Relaxed surfaces of ZrTiZnN (P63mc)

Miller indices refer to the conventional cell with roughly a = 3.2 Å, c = 13.2 Å. A slab's termination, or an adsorbate's site, needn't be the most stable one. Unless it was free, the lattice is the bulk crystal's, which may come from another functional.

A (0001) slab (2 N, 2 Ti, 2 Zn and 2 Zr atoms), relaxed in r2SCAN with the first 4 atoms held:
8
Lattice="3.1456 0 0 -1.5728 2.7241 0 0 0 26.389" pbc="T T F"
Zn 1.573 0.908 6.356
Ti 0 1.816 8.39
N 0 0 9.451
Zr 1.573 0.908 10.788
Zn 0 1.816 13.108
Ti 1.573 0.908 15.285
N 0 0 16.296
Zr 0 1.816 17.657

A (0001) slab with H added as an adsorbate (1 H, 8 N, 8 Ti, 8 Zn and 8 Zr atoms), relaxed in r2SCAN with the first 16 atoms held:
33
Lattice="6.2911 0 0 -3.1456 5.4483 0 0 0 26.389" pbc="T T F"
Zn 1.573 0.908 6.356
Zn 4.718 0.908 6.356
Zn 0 3.632 6.356
Zn 3.146 3.632 6.356
Ti 0 1.816 8.39
Ti 3.146 1.816 8.39
Ti -1.573 4.54 8.39
Ti 1.573 4.54 8.39
N 0 0 9.451
N 3.146 0 9.451
N -1.573 2.724 9.451
N 1.573 2.724 9.451
Zr 1.573 0.908 10.788
Zr 4.718 0.908 10.788
Zr 0 3.632 10.788
Zr 3.146 3.632 10.788
Zn -0.015 1.825 13.105
Zn 3.16 1.825 13.105
Zn -1.573 4.523 13.105
Zn 1.573 4.54 13.098
Ti 1.573 0.908 15.268
Ti 4.718 0.912 15.28
Ti -0.003 3.63 15.28
Ti 3.149 3.63 15.28
N 0.006 0.004 16.287
N 3.139 0.004 16.287
N -1.573 2.724 16.292
N 1.573 2.717 16.287
Zr 0.004 1.814 17.649
Zr 3.142 1.814 17.649
Zr -1.573 4.544 17.649
Zr 1.573 4.54 17.627
H 1.573 0.908 18.697

A (0001) slab with H added as an adsorbate (1 H, 8 N, 8 Ti, 8 Zn and 8 Zr atoms), relaxed in r2SCAN with the first 16 atoms held:
33
Lattice="6.2911 0 0 -3.1456 5.4483 0 0 0 26.389" pbc="T T F"
Zn 1.573 0.908 6.356
Zn 4.718 0.908 6.356
Zn 0 3.632 6.356
Zn 3.146 3.632 6.356
Ti 0 1.816 8.39
Ti 3.146 1.816 8.39
Ti -1.573 4.54 8.39
Ti 1.573 4.54 8.39
N 0 0 9.451
N 3.146 0 9.451
N -1.573 2.724 9.451
N 1.573 2.724 9.451
Zr 1.573 0.908 10.788
Zr 4.718 0.908 10.788
Zr 0 3.632 10.788
Zr 3.146 3.632 10.788
Zn 0 1.818 13.103
Zn 3.146 1.816 13.098
Zn -1.571 4.539 13.103
Zn 1.571 4.539 13.103
Ti 1.575 0.909 15.274
Ti 4.716 0.909 15.274
Ti 0 3.632 15.272
Ti 3.146 3.629 15.274
N 0 0 16.262
N -1.562 2.73 16.29
N 1.562 2.73 16.29
N 0 5.436 16.29
Zr 3.146 1.816 17.628
Zr 0 1.804 17.661
Zr -1.583 4.546 17.661
Zr 1.583 4.546 17.661
H 0 0 18.834

A (0001) slab with OH added as an adsorbate (1 H, 8 N, 1 O, 8 Ti, 8 Zn and 8 Zr atoms), relaxed in r2SCAN with the first 16 atoms held:
34
Lattice="6.2911 0 0 -3.1456 5.4483 0 0 0 26.389" pbc="T T F"
Zn 1.573 0.908 6.356
Zn 4.718 0.908 6.356
Zn 0 3.632 6.356
Zn 3.146 3.632 6.356
Ti 0 1.816 8.39
Ti 3.146 1.816 8.39
Ti -1.573 4.54 8.39
Ti 1.573 4.54 8.39
N 0 0 9.451
N 3.146 0 9.451
N -1.573 2.724 9.451
N 1.573 2.724 9.451
Zr 1.573 0.908 10.788
Zr 4.718 0.908 10.788
Zr 0 3.632 10.788
Zr 3.146 3.632 10.788
Zn -0.001 1.786 13.103
Zn 3.145 1.815 13.098
Zn -1.598 4.553 13.103
Zn 1.597 4.553 13.103
Ti 1.569 0.905 15.271
Ti 4.72 0.905 15.271
Ti -0.001 3.631 15.272
Ti 3.145 3.634 15.271
N -1.559 2.731 16.274
N 1.558 2.731 16.274
N -0.001 5.43 16.274
N 3.145 5.447 16.284
Zr 3.145 1.815 17.587
Zr 0 1.812 17.676
Zr -1.576 4.541 17.677
Zr 1.575 4.54 17.677
O 3.145 5.447 19.028
H 0.001 0.001 19.991

A (0001) slab with OH added as an adsorbate (1 H, 8 N, 1 O, 8 Ti, 8 Zn and 8 Zr atoms), relaxed in r2SCAN with the first 16 atoms held:
34
Lattice="6.2911 0 0 -3.1456 5.4483 0 0 0 26.389" pbc="T T F"
Zn 1.573 0.908 6.356
Zn 4.718 0.908 6.356
Zn 0 3.632 6.356
Zn 3.146 3.632 6.356
Ti 0 1.816 8.39
Ti 3.146 1.816 8.39
Ti -1.573 4.54 8.39
Ti 1.573 4.54 8.39
N 0 0 9.451
N 3.146 0 9.451
N -1.573 2.724 9.451
N 1.573 2.724 9.451
Zr 1.573 0.908 10.788
Zr 4.718 0.908 10.788
Zr 0 3.632 10.788
Zr 3.146 3.632 10.788
Zn -0.019 1.825 13.108
Zn 3.161 1.825 13.108
Zn -1.574 4.52 13.108
Zn 1.571 4.54 13.088
Ti 1.57 0.907 15.273
Ti 4.716 0.917 15.27
Ti -0.012 3.626 15.27
Ti 3.152 3.626 15.27
N 0.009 0.006 16.287
N 3.131 0.006 16.287
N 1.57 2.709 16.287
N 4.715 2.723 16.29
Zr 1.57 4.539 17.565
Zr 0 1.814 17.664
Zr 3.139 1.814 17.665
Zr -1.576 4.543 17.664
O 1.57 0.906 19.017
H 1.57 0.907 19.978
